Relaxed structures from a DFT study of self-trapped holes (a peroxide at charge +2) in amorphous Ga-Zn oxide (Ga:Zn = 2:1)

They can include metastable forms and reference structures, such as a clean host or a free molecule. Learned potentials proposed many of the starting structures, and made any amorphous part.

A periodic cell (Ga48O96Zn24, charge +2), relaxed in r2SCAN:
168
Lattice="12.835 0 0 0 12.835 0 0 0 12.835" pbc="T T T"
Ga 12.301 6.465 0.054
Ga 9.173 8.018 0.099
O 1.426 10.017 0.197
Ga 10.925 3.278 0.265
O 9.231 3.753 0.444
O 3.748 8.223 0.364
O 6.687 2.53 0.518
O 9.017 0.338 0.56
O 11.588 12.166 0.59
Ga 1.876 1.442 0.726
O 9.383 9.84 0.67
O 2.983 5.405 0.76
Ga 3.268 9.943 0.764
O 5.653 5.868 0.87
O 10.873 7.278 0.88
Ga 0.291 11.215 1.123
O 3.614 1.747 1.162
O 0.761 7.187 1.18
Ga 7.594 1.161 1.477
Ga 4.117 6.825 1.484
O 6.302 12.723 1.515
O 8.558 7.019 1.568
Zn 10.565 0.424 1.981
O 11.125 2.56 1.98
Ga 6.914 6.529 2.027
O 12.059 9.864 1.977
Zn 1.624 5.643 2.07
Ga 10.247 10.056 2.307
O 1.017 1.737 2.406
O 5.579 7.751 2.532
Ga 0.16 8.364 2.478
O 3.717 10.547 2.458
Ga 10.183 6.963 2.625
O 0.029 4.857 2.676
Zn 5.206 11.802 2.747
O 1.111 11.71 2.769
O 8.197 2.164 2.873
Ga 12.661 3.082 2.88
Zn 3.527 2.445 2.962
Zn 9.617 3.489 3.037
O 4.983 3.736 2.966
O 9.738 11.683 2.954
O 3.192 6.42 3.146
Zn 6.798 3.433 3.324
O 7.279 5.373 3.437
O 9.601 8.688 3.38
O 11.877 7.38 3.541
Ga 0.417 0.359 3.598
O 10.251 5.323 3.565
O 1.554 8.944 3.617
Ga 2.349 10.625 3.694
O 4.834 0.583 3.877
O 11.441 0.621 3.863
O 3.364 0.774 3.979
Ga 4.088 4.968 3.965
Ga 5.657 8.847 3.957
O 6.114 10.622 4.02
O 2.692 3.749 4.154
Ga 12.145 5.741 4.332
Zn 2.138 7.387 4.629
O 12.62 3.139 4.741
Ga 10.075 12.076 4.73
O 7.091 7.998 4.899
Ga 6.829 6.122 5.047
Ga 8.738 8.91 4.984
O 9.768 3.151 5.133
O 4.234 8.797 5.135
O 6.779 2.741 5.244
O 1.014 5.754 5.171
O 1.034 0.547 5.273
Ga 1.342 3.906 5.338
O 5.035 5.79 5.323
O 3.035 11.389 5.293
Ga 5.573 1.405 5.402
O 8.628 10.741 5.36
Zn 9.693 5.049 5.541
Zn 11.306 1.92 5.557
Ga 6.902 11.239 5.565
O 11.369 11.34 5.785
Ga 2.771 0.466 5.881
O 9.359 0.606 5.875
Ga 8.4 2.221 5.938
O 11.346 5.782 6.097
O 6.553 0.072 6.168
O 7.981 5.478 6.297
Ga 4.077 10.229 6.296
O 4.106 1.722 6.414
Zn 4.423 7.298 6.428
O 9.593 8.393 6.482
O 2.497 7.326 6.558
Zn 0.019 12.36 6.628
O 12.589 8.563 6.703
Zn 11.029 9.731 6.768
O 5.803 10.501 6.998
O 1.865 3.879 7.088
O 11.809 1.08 7.304
Ga 11.959 6.969 7.346
Zn 1.448 9 7.272
Ga 1.93 5.734 7.393
Zn 9.97 12.81 7.608
O 2.052 0.384 7.67
O 8.177 2.917 7.729
O 2.964 10.041 7.733
Zn 4.701 2.901 7.94
Ga 7.467 4.673 7.91
O 5.534 7.426 7.95
Zn 9.014 7.372 7.936
O 0.447 11.053 8.053
Zn 6.017 12.417 8.054
O 5.657 4.546 8.253
Zn 1.813 2.339 8.415
O 0.496 6.3 8.43
Zn 6.061 9.169 8.506
O 10.406 11.002 8.473
Ga 2.252 11.603 8.581
O 10.83 7.564 8.678
O 7.933 12.52 8.675
O 6.013 1.526 8.805
O 3.019 5.953 8.879
O 8.177 6.034 8.927
Ga 4.838 6.053 8.987
Ga 11.765 1.494 9.112
Ga 7.911 1.612 9.105
O 4.296 12.186 9.142
O 9.953 1.268 9.226
O 3.444 2.426 9.389
Ga 12.03 11.108 9.407
O 7.788 9.606 9.489
Ga 8.822 11.129 9.534
O 0.172 2.745 9.58
Ga 4.529 1.065 9.895
Ga 1.454 6.543 10.063
O 12.297 12.785 10.19
O 5.213 9.343 10.347
O 2.078 11.032 10.337
Ga 11.34 7.966 10.365
O 12.282 9.654 10.545
O 2.207 8.165 10.576
Zn 4.028 10.914 10.618
O 4.953 6.404 10.788
Zn 8.182 6.539 10.765
O 8.098 2.006 10.909
O 1.63 4.924 10.94
O 12.674 6.984 11.149
O 9.668 11.758 11.065
Zn 9.67 0.918 11.235
Ga 0.318 3.617 11.197
O 9.803 7.605 11.238
Ga 6.883 9.4 11.176
Ga 1.241 9.615 11.178
Zn 4.036 8.026 11.277
O 7.314 4.869 11.399
O 5.005 0.817 11.624
O 11.401 1.912 11.892
O 4.539 3.745 11.909
Ga 12.344 0.294 12.018
Ga 5.655 5.258 11.999
O 7.186 11.009 12.009
Ga 7.906 3.328 12.146
O 7.416 7.913 12.051
Ga 2.805 4.287 12.203
O 1.561 2.868 12.429
O 12.076 4.572 12.44
O 4.193 11.004 12.501
Zn 5.716 12.111 12.625
Ga 8.859 11.414 12.694
Ga 4.963 2.18 12.832
O 1.141 12.813 12.823

A periodic cell (Ga48O96Zn24, charge +2), relaxed in HSE06:
168
Lattice="12.835 0 0 0 12.835 0 0 0 12.835" pbc="T T T"
Ga 12.289 6.463 0.056
Ga 9.169 8.024 0.094
O 1.423 10.03 0.187
Ga 10.928 3.275 0.258
O 9.24 3.751 0.422
O 3.745 8.232 0.373
O 6.687 2.521 0.498
O 9.004 0.325 0.58
O 11.6 12.171 0.59
Ga 1.874 1.452 0.724
O 9.386 9.843 0.668
O 2.977 5.419 0.758
Ga 3.263 9.952 0.757
O 5.65 5.882 0.87
O 10.858 7.263 0.875
Ga 0.288 11.214 1.124
O 3.605 1.772 1.155
O 0.74 7.186 1.186
Ga 7.584 1.163 1.475
Ga 4.115 6.831 1.485
O 6.284 12.737 1.52
O 8.549 7.035 1.567
Zn 10.563 0.41 1.981
O 11.132 2.569 1.974
Ga 6.911 6.536 2.026
O 12.055 9.862 1.97
Zn 1.62 5.656 2.074
Ga 10.245 10.05 2.305
O 1.016 1.738 2.404
O 3.699 10.559 2.447
O 5.58 7.754 2.536
Ga 0.153 8.369 2.481
Ga 10.171 6.964 2.618
O 0.028 4.85 2.674
O 1.099 11.709 2.769
Zn 5.206 11.798 2.759
O 8.189 2.179 2.855
Ga 12.663 3.08 2.881
Zn 3.523 2.454 2.965
Zn 9.627 3.482 3.032
O 4.982 3.737 2.974
O 9.75 11.672 2.964
O 3.201 6.419 3.144
Zn 6.794 3.438 3.334
O 7.278 5.379 3.429
O 9.598 8.687 3.379
O 11.862 7.387 3.528
Ga 0.42 0.362 3.596
O 10.249 5.33 3.563
O 1.544 8.948 3.623
Ga 2.341 10.627 3.686
O 4.821 0.574 3.899
O 11.447 0.62 3.859
O 3.388 0.783 3.986
Ga 4.093 4.971 3.965
Ga 5.661 8.838 3.965
O 6.107 10.611 4.027
O 2.7 3.762 4.166
Ga 12.133 5.754 4.314
Zn 2.136 7.381 4.624
O 12.642 3.123 4.737
Ga 10.067 12.072 4.735
O 7.098 7.993 4.896
Ga 6.84 6.12 5.04
Ga 8.741 8.909 4.983
O 9.774 3.142 5.133
O 0.996 5.767 5.131
O 4.241 8.792 5.143
O 6.787 2.714 5.24
O 1.04 0.519 5.269
Ga 1.337 3.938 5.328
O 5.05 5.791 5.312
O 3.043 11.388 5.278
Ga 5.577 1.39 5.411
O 8.616 10.735 5.35
Zn 9.706 5.038 5.542
Zn 11.318 1.919 5.553
Ga 6.895 11.225 5.569
O 11.354 11.339 5.788
Ga 2.772 0.462 5.878
O 9.353 0.601 5.874
Ga 8.408 2.218 5.937
O 11.353 5.784 6.093
O 6.544 0.054 6.17
O 7.986 5.466 6.288
Ga 4.077 10.232 6.285
O 4.112 1.713 6.415
Zn 4.437 7.288 6.426
O 9.593 8.398 6.481
O 2.507 7.289 6.555
Zn 0.008 12.357 6.623
O 12.599 8.552 6.719
Zn 11.042 9.722 6.762
O 5.796 10.492 6.995
O 1.857 3.893 7.079
O 11.808 1.081 7.308
Ga 11.975 6.956 7.348
Zn 1.471 8.957 7.269
Ga 1.954 5.722 7.43
Zn 9.973 12.816 7.61
O 2.063 0.378 7.665
O 8.174 2.916 7.724
O 2.955 10.047 7.712
Zn 4.716 2.898 7.948
Ga 7.473 4.675 7.905
Zn 9.039 7.364 7.936
O 5.526 7.427 7.961
O 0.435 11.064 8.055
Zn 6.023 12.423 8.057
O 5.666 4.554 8.251
Zn 1.819 2.339 8.412
O 0.514 6.306 8.438
Zn 6.049 9.173 8.516
O 10.404 11.009 8.486
Ga 2.235 11.595 8.567
O 10.848 7.543 8.681
O 7.941 12.533 8.677
O 6.017 1.529 8.815
O 3.032 5.955 8.903
O 8.19 6.025 8.922
Ga 4.851 6.053 8.999
Ga 11.767 1.492 9.114
Ga 7.913 1.617 9.104
O 4.308 12.188 9.143
O 9.959 1.281 9.22
O 3.45 2.418 9.382
Ga 12.028 11.11 9.408
O 7.775 9.633 9.499
Ga 8.82 11.141 9.535
O 0.172 2.741 9.588
Ga 4.53 1.06 9.894
Ga 1.453 6.547 10.08
O 12.283 12.783 10.197
O 2.073 11.023 10.318
Ga 11.343 7.963 10.365
O 5.212 9.342 10.358
O 12.284 9.65 10.535
O 2.202 8.166 10.589
Zn 4.021 10.914 10.608
O 4.963 6.404 10.794
Zn 8.196 6.525 10.767
O 8.109 2.017 10.899
O 1.633 4.927 10.946
O 9.643 11.767 11.073
Zn 9.672 0.921 11.223
Ga 0.323 3.625 11.194
O 12.671 6.984 11.156
O 9.811 7.604 11.239
Ga 6.88 9.409 11.18
Ga 1.237 9.619 11.174
Zn 4.037 8.021 11.286
O 7.31 4.869 11.413
O 4.995 0.824 11.624
O 11.396 1.902 11.897
O 4.532 3.755 11.923
Ga 12.348 0.297 12.021
Ga 5.654 5.259 12.007
O 7.429 7.921 12.035
O 7.174 11.001 12.036
Ga 7.907 3.326 12.141
Ga 2.8 4.293 12.214
O 1.555 2.879 12.431
O 12.072 4.57 12.429
O 4.183 11.005 12.49
Zn 5.702 12.115 12.633
Ga 8.845 11.415 12.7
Ga 4.959 2.185 12.827
O 1.141 12.828 12.822

A periodic cell (Ga48O96Zn24, charge +1, net moment 1 μB), relaxed in r2SCAN:
168
Lattice="12.835 0 0 0 12.835 0 0 0 12.835" pbc="T T T"
Ga 4.953 2.175 0.01
O 1.168 12.827 0.001
Ga 12.297 6.464 0.05
Ga 9.162 8.016 0.115
O 1.436 10.032 0.199
Ga 10.906 3.293 0.271
O 9.222 3.806 0.408
O 3.76 8.255 0.371
O 6.681 2.488 0.541
O 9.032 0.351 0.558
O 11.599 12.183 0.597
O 2.984 5.456 0.71
O 9.35 9.843 0.685
Ga 1.895 1.458 0.771
Ga 3.285 9.983 0.768
O 5.663 5.896 0.852
O 10.865 7.264 0.885
Ga 0.289 11.221 1.129
O 3.631 1.735 1.187
O 0.758 7.194 1.163
Ga 7.575 1.115 1.521
Ga 4.124 6.843 1.477
O 6.436 12.544 1.46
O 8.553 7.036 1.597
O 12.046 9.844 1.942
Zn 10.576 0.438 1.99
O 11.079 2.596 1.993
Zn 1.632 5.643 2.035
Ga 6.914 6.51 2.046
O 0.898 1.723 2.349
Ga 10.245 10.059 2.309
O 3.719 10.637 2.441
O 5.578 7.745 2.542
Ga 0.174 8.369 2.471
Ga 10.197 6.964 2.64
O 0.046 4.87 2.676
O 1.044 11.689 2.798
Zn 5.174 11.976 2.815
O 8.2 2.156 2.886
Ga 12.635 3.099 2.87
O 5.01 3.787 2.884
O 9.744 11.687 2.954
Zn 3.809 2.231 3.105
Zn 9.598 3.494 3.077
O 3.182 6.414 3.126
Zn 6.777 3.391 3.371
O 7.303 5.357 3.449
O 9.629 8.688 3.401
O 11.908 7.374 3.546
Ga 0.45 0.387 3.617
O 5.28 0.91 3.613
O 10.265 5.328 3.579
O 1.582 8.957 3.582
Ga 2.354 10.666 3.68
O 11.435 0.629 3.874
O 2.975 0.707 3.945
Ga 4.078 4.943 3.921
Ga 5.648 8.871 3.948
O 6.041 10.657 4.038
O 2.752 3.675 4.133
Ga 12.18 5.733 4.345
Zn 2.173 7.409 4.608
O 12.625 3.166 4.732
Ga 10.069 12.104 4.728
O 7.083 8.003 4.884
Ga 6.82 6.118 5.045
Ga 8.729 8.913 4.987
O 4.226 8.779 5.128
O 9.789 3.163 5.165
O 1.06 5.727 5.18
O 0.931 0.557 5.345
Ga 5.608 1.382 5.329
O 6.79 2.788 5.326
Ga 1.399 3.863 5.299
O 5.023 5.782 5.291
O 8.606 10.742 5.34
O 2.99 11.354 5.321
Zn 11.337 1.92 5.56
Zn 9.696 5.071 5.551
Ga 6.881 11.236 5.563
Ga 2.744 0.479 5.83
O 11.322 11.343 5.812
O 9.333 0.61 5.892
Ga 8.413 2.246 5.973
O 11.358 5.8 6.095
O 6.522 0.052 6.191
O 7.981 5.499 6.308
Ga 4.063 10.211 6.296
O 4.128 1.7 6.355
Zn 4.408 7.273 6.413
O 2.477 7.351 6.548
O 9.567 8.399 6.499
O 12.566 8.589 6.726
Zn 12.811 12.336 6.657
Zn 10.991 9.741 6.802
O 5.792 10.47 6.997
O 1.854 3.863 7.074
O 11.778 1.078 7.327
Ga 1.888 5.732 7.338
Zn 1.439 9.007 7.274
Ga 11.936 6.991 7.355
Zn 9.95 12.806 7.622
O 2.072 0.391 7.662
O 8.211 2.936 7.773
O 2.961 10.035 7.75
Zn 4.714 2.865 7.872
Ga 7.459 4.678 7.915
O 5.519 7.396 7.937
Zn 8.976 7.413 7.974
O 0.436 11.063 8.079
Zn 6.011 12.422 8.054
O 5.647 4.529 8.24
Zn 1.82 2.333 8.402
O 0.477 6.301 8.414
Zn 6.055 9.142 8.481
O 10.401 10.996 8.5
Ga 2.251 11.614 8.572
O 10.809 7.577 8.692
O 7.933 12.51 8.691
O 6.027 1.532 8.808
O 2.989 5.947 8.835
O 8.158 6.043 8.942
Ga 4.807 6.025 8.972
Ga 11.758 1.492 9.133
Ga 7.917 1.61 9.126
O 4.306 12.195 9.141
O 9.949 1.255 9.262
O 3.462 2.435 9.358
Ga 12.022 11.113 9.438
O 7.807 9.565 9.458
O 0.177 2.737 9.59
Ga 8.809 11.119 9.562
Ga 4.537 1.08 9.892
Ga 1.452 6.53 10.04
O 12.301 12.79 10.215
O 5.217 9.311 10.323
O 2.083 11.026 10.327
Ga 11.335 7.969 10.377
O 2.199 8.152 10.58
O 12.285 9.651 10.563
Zn 4.039 10.893 10.58
O 4.911 6.38 10.777
Zn 8.189 6.508 10.789
O 8.091 1.982 10.933
O 1.628 4.913 10.925
O 12.665 6.966 11.138
Ga 6.889 9.37 11.145
O 9.678 11.739 11.085
Ga 0.321 3.602 11.213
Ga 1.251 9.616 11.184
Zn 9.671 0.903 11.273
O 9.8 7.6 11.254
Zn 4.028 8.021 11.285
O 7.295 4.841 11.392
O 5.007 0.823 11.621
O 11.416 1.929 11.906
O 4.54 3.737 11.914
O 7.199 11.006 11.913
Ga 12.371 0.316 12.042
Ga 5.644 5.256 11.993
O 7.41 7.898 12.051
Ga 7.882 3.302 12.166
Ga 2.808 4.29 12.193
O 1.577 2.871 12.44
O 12.085 4.571 12.455
O 4.207 10.99 12.456
Zn 5.724 12.098 12.591
Ga 8.825 11.422 12.708

A periodic cell (Ga48O96Zn24, charge +1, net moment 1 μB), relaxed in HSE06:
168
Lattice="12.835 0 0 0 12.835 0 0 0 12.835" pbc="T T T"
O 1.166 0.005 -0.001
Ga 12.284 6.462 0.054
Ga 9.159 8.023 0.106
O 1.429 10.043 0.19
Ga 10.913 3.288 0.267
O 9.232 3.793 0.4
O 3.757 8.263 0.382
O 6.68 2.482 0.519
O 9.018 0.339 0.573
O 11.61 12.187 0.597
O 2.978 5.47 0.709
O 9.354 9.846 0.681
Ga 1.889 1.464 0.772
Ga 3.278 9.989 0.763
O 5.66 5.912 0.853
O 10.849 7.253 0.879
Ga 0.285 11.219 1.131
O 3.622 1.762 1.17
O 0.736 7.193 1.173
Ga 7.563 1.12 1.516
Ga 4.124 6.849 1.48
O 6.412 12.565 1.463
O 8.544 7.048 1.59
O 12.041 9.844 1.941
Zn 10.567 0.424 1.988
O 11.094 2.595 1.987
Zn 1.629 5.656 2.044
Ga 6.912 6.517 2.047
Ga 10.239 10.053 2.308
O 0.91 1.714 2.362
O 3.698 10.64 2.435
O 5.58 7.747 2.549
Ga 0.163 8.374 2.477
Ga 10.181 6.965 2.63
O 0.043 4.856 2.662
O 1.036 11.688 2.797
Zn 5.17 11.977 2.825
O 8.191 2.167 2.869
Ga 12.644 3.09 2.872
O 5.02 3.809 2.884
O 9.753 11.675 2.963
Zn 3.81 2.261 3.082
Zn 9.61 3.482 3.067
O 3.192 6.414 3.125
Zn 6.778 3.401 3.385
O 7.312 5.369 3.445
O 9.617 8.687 3.396
O 11.885 7.38 3.53
Ga 0.429 0.377 3.618
O 5.253 0.907 3.63
O 10.265 5.331 3.574
O 1.565 8.957 3.597
Ga 2.344 10.663 3.677
O 11.428 0.628 3.876
O 3.017 0.704 3.947
Ga 4.09 4.952 3.925
Ga 5.648 8.863 3.957
O 6.028 10.647 4.044
O 2.771 3.69 4.16
Ga 12.161 5.742 4.318
Zn 2.16 7.392 4.605
O 12.65 3.15 4.729
Ga 10.055 12.097 4.734
O 7.088 8.003 4.886
Ga 6.837 6.121 5.041
Ga 8.73 8.916 4.985
O 1.035 5.745 5.119
O 4.229 8.773 5.139
O 9.791 3.152 5.162
O 0.945 0.522 5.33
Ga 5.603 1.376 5.331
O 6.795 2.77 5.326
Ga 1.396 3.906 5.289
O 5.044 5.785 5.285
O 8.589 10.739 5.329
O 3.001 11.353 5.306
Zn 9.71 5.055 5.55
Zn 11.347 1.923 5.559
Ga 6.87 11.23 5.563
Ga 2.746 0.473 5.832
O 11.308 11.335 5.808
O 9.325 0.604 5.892
Ga 8.416 2.24 5.97
O 11.366 5.798 6.091
O 6.513 0.042 6.186
O 7.991 5.496 6.303
Ga 4.064 10.215 6.287
O 4.131 1.689 6.363
Zn 4.426 7.265 6.412
O 2.491 7.297 6.549
O 9.569 8.405 6.493
Zn 12.797 12.333 6.646
O 12.581 8.571 6.739
Zn 11.01 9.727 6.792
O 5.785 10.467 6.992
O 1.848 3.882 7.066
O 11.778 1.08 7.33
Zn 1.466 8.955 7.27
Ga 1.928 5.715 7.399
Ga 11.959 6.969 7.355
Zn 9.951 12.814 7.626
O 2.078 0.384 7.66
O 2.95 10.037 7.729
O 8.209 2.934 7.766
Zn 4.729 2.863 7.882
Ga 7.466 4.676 7.909
O 5.514 7.403 7.95
Zn 9.009 7.384 7.958
O 0.42 11.072 8.076
Zn 6.018 12.436 8.052
O 5.658 4.539 8.238
Zn 1.826 2.33 8.399
O 0.501 6.305 8.43
Zn 6.045 9.152 8.491
O 10.398 11.003 8.509
Ga 2.229 11.602 8.556
O 10.83 7.547 8.69
O 7.942 12.526 8.692
O 6.032 1.538 8.819
O 3.011 5.949 8.879
O 8.173 6.03 8.936
Ga 4.83 6.03 8.988
Ga 11.761 1.489 9.133
Ga 7.921 1.618 9.126
O 4.319 12.196 9.14
O 9.956 1.269 9.258
O 3.467 2.427 9.352
Ga 12.018 11.114 9.437
O 7.79 9.598 9.469
O 0.176 2.731 9.598
Ga 8.808 11.132 9.559
Ga 4.538 1.073 9.888
Ga 1.45 6.534 10.07
O 12.287 12.786 10.221
O 5.213 9.315 10.334
O 2.075 11.018 10.308
Ga 11.337 7.963 10.373
O 12.285 9.645 10.549
O 2.195 8.153 10.598
Zn 4.029 10.897 10.57
O 4.937 6.388 10.786
Zn 8.199 6.499 10.787
O 8.105 1.999 10.924
O 1.627 4.913 10.936
O 12.662 6.969 11.148
Ga 6.885 9.382 11.148
O 9.653 11.748 11.091
Ga 0.322 3.607 11.211
Ga 1.246 9.621 11.18
Zn 9.672 0.906 11.264
O 9.808 7.6 11.253
Zn 4.032 8.018 11.295
O 7.294 4.845 11.411
O 4.998 0.827 11.617
O 11.413 1.92 11.911
O 4.531 3.75 11.925
O 7.185 10.999 11.943
Ga 12.375 0.318 12.042
Ga 5.644 5.257 12.004
O 7.425 7.909 12.034
Ga 7.887 3.304 12.165
Ga 2.801 4.293 12.21
O 12.076 4.57 12.441
O 4.189 10.994 12.447
O 1.564 2.881 12.451
Zn 5.706 12.097 12.599
Ga 8.812 11.423 12.712
Ga 4.951 2.179 12.832

A periodic cell (Ga48O96Zn24), relaxed in r2SCAN:
168
Lattice="12.835 0 0 0 12.835 0 0 0 12.835" pbc="T T T"
Ga 4.939 2.177 0.021
Ga 12.28 6.463 0.05
Ga 9.136 8.017 0.124
O 1.422 10.053 0.203
Ga 10.876 3.305 0.252
O 9.209 3.87 0.313
O 3.748 8.272 0.367
O 9.03 0.359 0.554
O 6.668 2.471 0.56
O 11.585 12.184 0.593
Ga 1.884 1.479 0.728
O 2.965 5.482 0.665
O 9.309 9.844 0.702
O 5.647 5.899 0.841
Ga 3.274 10.005 0.763
O 10.839 7.25 0.884
O 0.743 7.211 1.143
O 3.618 1.705 1.174
Ga 0.267 11.237 1.155
O 6.491 12.465 1.421
Ga 4.11 6.852 1.466
Ga 7.561 1.089 1.553
O 8.531 7.041 1.609
O 12.018 9.831 1.921
Zn 10.644 0.462 2.014
O 11.018 2.634 1.982
Zn 1.619 5.648 2.005
Ga 6.895 6.493 2.051
O 0.81 1.777 2.227
Ga 10.226 10.071 2.318
O 3.715 10.675 2.426
O 5.563 7.742 2.534
Ga 0.162 8.373 2.467
O 0.018 4.901 2.631
Ga 10.188 6.969 2.649
Ga 12.589 3.128 2.833
O 0.985 11.686 2.824
Zn 5.192 12.018 2.813
O 8.207 2.163 2.88
O 4.972 3.745 2.864
O 9.75 11.709 2.95
Zn 3.792 2.113 3.134
Zn 9.583 3.494 3.132
O 3.168 6.399 3.103
Zn 6.73 3.331 3.363
O 7.272 5.326 3.438
O 9.621 8.689 3.404
O 5.431 0.958 3.529
O 11.905 7.37 3.546
O 10.247 5.338 3.597
O 1.587 8.964 3.55
Ga 0.758 0.511 3.657
Ga 2.337 10.696 3.654
O 11.512 0.648 3.863
O 2.68 0.729 3.904
Ga 4.057 4.909 3.894
Ga 5.638 8.871 3.94
O 6.024 10.656 4.03
O 2.722 3.662 4.117
Ga 12.171 5.715 4.34
Zn 2.174 7.419 4.583
O 12.581 3.276 4.695
Ga 10.154 12.185 4.688
O 7.064 7.979 4.869
Ga 6.796 6.09 5.034
Ga 8.703 8.905 4.985
O 4.207 8.79 5.112
O 9.818 3.151 5.19
O 1.06 5.744 5.175
Ga 5.615 1.364 5.268
O 6.793 2.789 5.347
Ga 1.39 3.873 5.287
O 4.991 5.774 5.268
O 8.591 10.717 5.346
O 2.946 11.378 5.305
O 0.771 0.716 5.493
Zn 11.443 1.894 5.536
Zn 9.693 5.06 5.577
Ga 6.881 11.232 5.552
Ga 2.652 0.548 5.788
O 11.295 11.331 5.816
O 9.282 0.58 5.876
Ga 8.424 2.242 5.97
O 11.352 5.809 6.1
O 6.473 0.033 6.185
O 4.109 1.717 6.266
O 7.962 5.489 6.302
Ga 4.034 10.239 6.268
Zn 4.387 7.277 6.391
O 2.454 7.382 6.531
O 9.545 8.367 6.493
O 12.528 8.619 6.737
Zn 12.749 12.327 6.672
Zn 10.926 9.747 6.803
O 5.765 10.457 6.983
O 1.818 3.876 7.068
Ga 1.852 5.755 7.306
Zn 1.412 9.033 7.254
O 11.678 1.064 7.365
Ga 11.902 7.016 7.351
Zn 9.897 12.804 7.618
O 2.109 0.414 7.68
O 2.94 10.054 7.732
Zn 4.701 2.843 7.806
O 8.213 2.937 7.78
Ga 7.438 4.667 7.908
O 5.499 7.382 7.919
Zn 8.94 7.422 7.989
Zn 5.99 12.416 8.04
O 0.419 11.082 8.088
O 5.624 4.518 8.22
Zn 1.803 2.336 8.395
O 0.453 6.326 8.399
Zn 6.025 9.137 8.457
O 10.374 10.989 8.507
Ga 2.239 11.631 8.563
O 10.778 7.581 8.702
O 7.915 12.497 8.685
O 6.014 1.536 8.78
O 2.962 5.967 8.803
O 8.132 6.036 8.942
Ga 4.78 6.012 8.951
Ga 7.9 1.607 9.128
O 4.312 12.2 9.147
Ga 11.708 1.494 9.156
O 9.902 1.252 9.314
O 3.464 2.456 9.328
O 7.792 9.544 9.438
Ga 11.996 11.12 9.439
O 0.145 2.738 9.579
Ga 8.783 11.112 9.576
Ga 4.531 1.099 9.878
Ga 1.428 6.546 10.021
O 12.275 12.791 10.22
O 5.199 9.294 10.305
O 2.077 11.029 10.317
Ga 11.314 7.979 10.382
O 2.173 8.162 10.582
O 12.27 9.656 10.563
Zn 4.032 10.887 10.562
O 4.865 6.367 10.763
Zn 8.182 6.487 10.796
O 8.018 1.947 10.945
O 1.612 4.925 10.892
O 12.638 6.962 11.131
Ga 6.873 9.352 11.125
O 9.657 11.721 11.098
Ga 0.308 3.611 11.194
Ga 1.237 9.636 11.189
Zn 9.624 0.895 11.315
O 9.777 7.61 11.26
Zn 4.003 8.019 11.281
O 7.257 4.824 11.363
O 4.998 0.839 11.608
O 11.397 1.932 11.906
O 4.532 3.735 11.912
O 7.183 10.998 11.868
Ga 12.354 0.32 12.045
Ga 5.622 5.261 11.982
O 7.386 7.884 12.046
Ga 7.842 3.287 12.158
Ga 2.802 4.306 12.154
O 1.593 2.873 12.375
O 4.204 10.987 12.435
O 12.085 4.569 12.451
Zn 5.715 12.107 12.561
Ga 8.785 11.427 12.723
O 1.158 12.833 12.816
